Relaxed structures: BiTeBr on PtSSe

In the stack, the two sheets are strained by up to about 3% to share a cell.

The stack (Bi3Br3Pt4S4Se4Te3), relaxed in r2SCAN+rVV10:
21
Lattice="7.3137 0 0 -3.6569 6.3339 0 0 0 23.6237" pbc="T T F"
S -0.002 2.112 7.027
S 3.658 2.112 7.028
S -1.827 5.281 7.027
S 1.829 5.274 7.028
Pt 3.659 -0.001 8.226
Pt -1.829 3.17 8.227
Pt 1.828 3.165 8.229
Pt -3.657 6.333 8.225
Se 1.831 1.049 9.547
Se 5.488 1.064 9.542
Se 0.002 4.223 9.555
Se 3.651 4.221 9.551
Br 5.178 0.155 13.017
Br 1.526 2.295 13.008
Br -2.119 4.394 13.003
Bi 0.311 0.169 14.879
Bi 3.966 2.282 14.879
Bi 0.31 4.393 14.87
Te 2.747 0.173 16.653
Te -0.91 2.278 16.653
Te 2.75 4.393 16.653
